Relaxed surfaces of Fe3CuPd2Sb3 (Cmme)

Miller indices refer to the conventional cell with roughly a = 5.5 Å, b = 16.7 Å, c = 6.6 Å. A slab's termination, or an adsorbate's site, needn't be the most stable one. Unless it was free, the lattice is the bulk crystal's, which may come from another functional.

A (001) slab with OH added as an adsorbate (Cu4Fe12HOPd8Sb12, net moment 31.7 μB), relaxed in RPBE with the first 24 atoms held:
38
Lattice="5.6058 0 0 -2.8029 8.4615 0 0 0 24.9726" pbc="T T F"
Sb 2.803 4.231 5.831
Sb 0 1.451 5.97
Sb 0 7.011 5.97
Pd 2.803 1.404 6.056
Pd 2.803 7.058 6.056
Cu 0 4.231 6.316
Fe 1.401 0 7.905
Fe 4.204 0 7.905
Fe 1.488 2.898 7.939
Fe 4.118 2.898 7.939
Fe -1.488 5.563 7.939
Fe 1.488 5.563 7.939
Pd 0 1.449 9.753
Cu 2.803 4.231 9.778
Pd 0 7.013 9.753
Sb 2.803 1.378 9.916
Sb 2.803 7.084 9.916
Sb 0 4.231 9.964
Sb 2.803 4.231 12.509
Sb 0 1.378 12.556
Sb 0 7.084 12.556
Pd 2.803 1.449 12.72
Cu 0 4.231 12.694
Pd 2.803 7.013 12.72
Fe 1.312 2.958 14.538
Fe 4.297 2.967 14.53
Fe -1.311 5.605 14.538
Fe 1.309 5.601 14.539
Fe -1.439 8.396 14.561
Fe 1.436 8.39 14.558
Cu 2.804 4.298 16.155
Pd -0.016 1.421 16.347
Sb 2.797 1.473 16.36
Pd 0.002 7.095 16.445
Sb 0 4.263 16.647
Sb 2.806 7.035 16.564
O 2.647 1.86 18.385
H 3.52 1.718 18.796

A (001) slab with OH added as an adsorbate (Cu4Fe12HOPd8Sb12, net moment 31.9 μB), relaxed in RPBE with the first 24 atoms held:
38
Lattice="5.6058 0 0 -2.8029 8.4615 0 0 0 24.9726" pbc="T T F"
Sb 2.803 4.231 5.831
Sb 0 1.451 5.97
Sb 0 7.011 5.97
Pd 2.803 1.404 6.056
Pd 2.803 7.058 6.056
Cu 0 4.231 6.316
Fe 1.401 0 7.905
Fe 4.204 0 7.905
Fe 1.488 2.898 7.939
Fe 4.118 2.898 7.939
Fe -1.488 5.563 7.939
Fe 1.488 5.563 7.939
Pd 0 1.449 9.753
Cu 2.803 4.231 9.778
Pd 0 7.013 9.753
Sb 2.803 1.378 9.916
Sb 2.803 7.084 9.916
Sb 0 4.231 9.964
Sb 2.803 4.231 12.509
Sb 0 1.378 12.556
Sb 0 7.084 12.556
Pd 2.803 1.449 12.72
Cu 0 4.231 12.694
Pd 2.803 7.013 12.72
Fe -1.439 8.439 14.548
Fe 1.427 2.949 14.55
Fe 4.181 2.948 14.558
Fe -1.397 5.573 14.556
Fe 1.395 5.576 14.555
Fe 1.436 8.437 14.551
Pd 0.007 1.493 16.347
Cu 2.799 4.366 16.427
Pd -0.007 7.107 16.388
Sb 2.807 1.493 16.493
Sb 2.798 7.091 16.55
Sb 0.003 4.295 16.557
O 2.926 3.15 18.103
H 2.101 3.159 18.625

A (001) slab with CO2H added as an adsorbate (CCu4Fe12HO2Pd8Sb12, net moment 31.6 μB), relaxed in RPBE with the first 24 atoms held:
40
Lattice="5.6058 0 0 -2.8029 8.4615 0 0 0 24.9726" pbc="T T F"
Sb 2.803 4.231 5.831
Sb 0 1.451 5.97
Sb 0 7.011 5.97
Pd 2.803 1.404 6.056
Pd 2.803 7.058 6.056
Cu 0 4.231 6.316
Fe 1.401 0 7.905
Fe 4.204 0 7.905
Fe 1.488 2.898 7.939
Fe 4.118 2.898 7.939
Fe -1.488 5.563 7.939
Fe 1.488 5.563 7.939
Pd 0 1.449 9.753
Cu 2.803 4.231 9.778
Pd 0 7.013 9.753
Sb 2.803 1.378 9.916
Sb 2.803 7.084 9.916
Sb 0 4.231 9.964
Sb 2.803 4.231 12.509
Sb 0 1.378 12.556
Sb 0 7.084 12.556
Pd 2.803 1.449 12.72
Cu 0 4.231 12.694
Pd 2.803 7.013 12.72
Fe 1.333 2.913 14.508
Fe 4.278 2.916 14.507
Fe 1.271 5.601 14.545
Fe -1.265 5.615 14.555
Fe -1.323 8.413 14.581
Fe 1.31 8.408 14.582
Cu 2.81 4.269 16.122
Pd -0.005 1.398 16.324
Sb 2.796 1.465 16.502
Sb 2.787 7.019 16.454
Sb 0.01 4.232 16.623
Pd -0.001 7.082 16.767
C 0.002 7.114 18.873
O 1.027 7.865 19.402
O -0.799 6.536 19.58
H 0.951 7.784 20.38

A (001) slab with CO2H added as an adsorbate (CCu4Fe12HO2Pd8Sb12, net moment 31.8 μB), relaxed in RPBE with the first 24 atoms held:
40
Lattice="5.6058 0 0 -2.8029 8.4615 0 0 0 24.9726" pbc="T T F"
Sb 2.803 4.231 5.831
Sb 0 1.451 5.97
Sb 0 7.011 5.97
Pd 2.803 1.404 6.056
Pd 2.803 7.058 6.056
Cu 0 4.231 6.316
Fe 1.401 0 7.905
Fe 4.204 0 7.905
Fe 1.488 2.898 7.939
Fe 4.118 2.898 7.939
Fe -1.488 5.563 7.939
Fe 1.488 5.563 7.939
Pd 0 1.449 9.753
Cu 2.803 4.231 9.778
Pd 0 7.013 9.753
Sb 2.803 1.378 9.916
Sb 2.803 7.084 9.916
Sb 0 4.231 9.964
Sb 2.803 4.231 12.509
Sb 0 1.378 12.556
Sb 0 7.084 12.556
Pd 2.803 1.449 12.72
Cu 0 4.231 12.694
Pd 2.803 7.013 12.72
Fe -1.409 8.46 14.533
Fe 1.409 8.459 14.535
Fe 4.168 2.949 14.57
Fe 1.447 2.953 14.573
Fe -1.44 5.514 14.56
Fe 1.434 5.518 14.559
Pd 0.004 1.458 16.334
Pd -0.005 7.007 16.325
Sb 2.807 1.377 16.476
Sb 2.799 7.061 16.486
Sb 0.002 4.236 16.607
Cu 2.805 4.265 16.638
C 2.811 4.077 18.651
O 2.801 3.015 19.258
O 2.831 5.268 19.355
H 2.836 5.024 20.309
